Relaxed point defects in Tm3MgPt12 (P4/mmm)

Each is one defect in a periodic cell, named by the atoms that it adds and removes. Nearby atoms may have rearranged, and its site needn't be the most stable one. Unless it was free, the lattice is the bulk crystal's, which may come from another functional.

One interstitial B atom (BMg5Pt60Tm15), relaxed in r2SCAN with the lattice free:
81
Lattice="8.0806 -4.0403 0 4.0403 8.0806 0 0 0 16.1055" pbc="T T T"
Tm 4.072 -0.042 0.01
Tm 8.058 0.005 0.01
Tm 4.069 4.049 0.01
Tm 4.021 8.035 0.01
Pt 2.025 2.002 0.071
Pt 8.078 -2.04 2.043
Pt 2.026 -0.027 2.043
Pt 6.065 -0.019 2.049
Pt 4.053 2.003 2.043
Pt 8.083 2.008 2.045
Pt 2.024 4.03 2.043
Pt 6.072 4.024 2.045
Pt 10.099 4.02 2.045
Pt 4.045 6.042 2.049
Pt 8.088 6.036 2.045
Pt 6.065 -2.038 4.082
Tm 4.044 -0.019 4.086
Tm 8.087 -0.018 4.086
Pt 2.025 2.002 4.079
Pt 6.065 2.001 4.082
Pt 10.106 2.001 4.082
Tm 4.046 4.02 4.086
Tm 8.085 4.022 4.089
Pt 6.064 6.042 4.082
Tm 4.044 8.063 4.086
Pt 8.087 -2.038 6.126
Pt 2.025 -0.017 6.126
Pt 6.065 -0.019 6.125
Pt 4.044 2.001 6.126
Pt 8.087 2 6.125
Pt 2.025 4.02 6.126
Pt 6.064 4.02 6.125
Pt 10.107 4.023 6.125
Pt 4.045 6.042 6.125
Pt 8.084 6.043 6.125
Pt 6.065 -2.037 8.019
Mg 4.044 -0.02 8.022
Mg 8.087 -0.017 8.022
Pt 2.025 2.002 8.025
Pt 6.066 2 8.019
Pt 10.107 2.002 8.019
Mg 4.046 4.02 8.022
Mg 8.085 4.022 8.017
Pt 6.064 6.041 8.019
Mg 4.044 8.064 8.022
Pt 8.078 -2.04 9.916
Pt 2.026 -0.026 9.916
Pt 6.065 -0.019 9.912
Pt 4.053 2.002 9.916
Pt 8.086 2.007 9.914
Pt 2.024 4.029 9.916
Pt 6.071 4.022 9.914
Pt 10.1 4.022 9.914
Pt 4.045 6.042 9.912
Pt 8.085 6.036 9.914
Tm 4.07 -0.041 11.948
Tm 8.061 0.004 11.948
Pt 2.025 2.002 11.905
Tm 4.067 4.046 11.948
Tm 4.023 8.037 11.948
Pt 6.064 -2.046 11.967
Pt 6.066 2.009 11.967
Pt 10.098 2.002 11.967
Tm 8.085 4.022 11.972
Pt 6.072 6.041 11.967
Pt 7.997 -2.045 14.033
Pt 2.032 -0.107 14.033
Pt 6.065 -0.019 14.033
Pt 10.099 0.07 14.033
B 2.025 2.002 14.046
Pt 4.134 2.008 14.033
Pt 8.068 2.008 14.033
Pt 6.072 4.039 14.033
Pt 10.099 4.004 14.033
Pt 4.045 6.042 14.033
Pt 8.103 6.035 14.033
Pt 6.065 -2.046 16.102
Pt 6.065 2.009 16.102
Pt 10.098 2.001 16.102
Tm 8.085 4.022 16.09
Pt 6.073 6.042 16.102
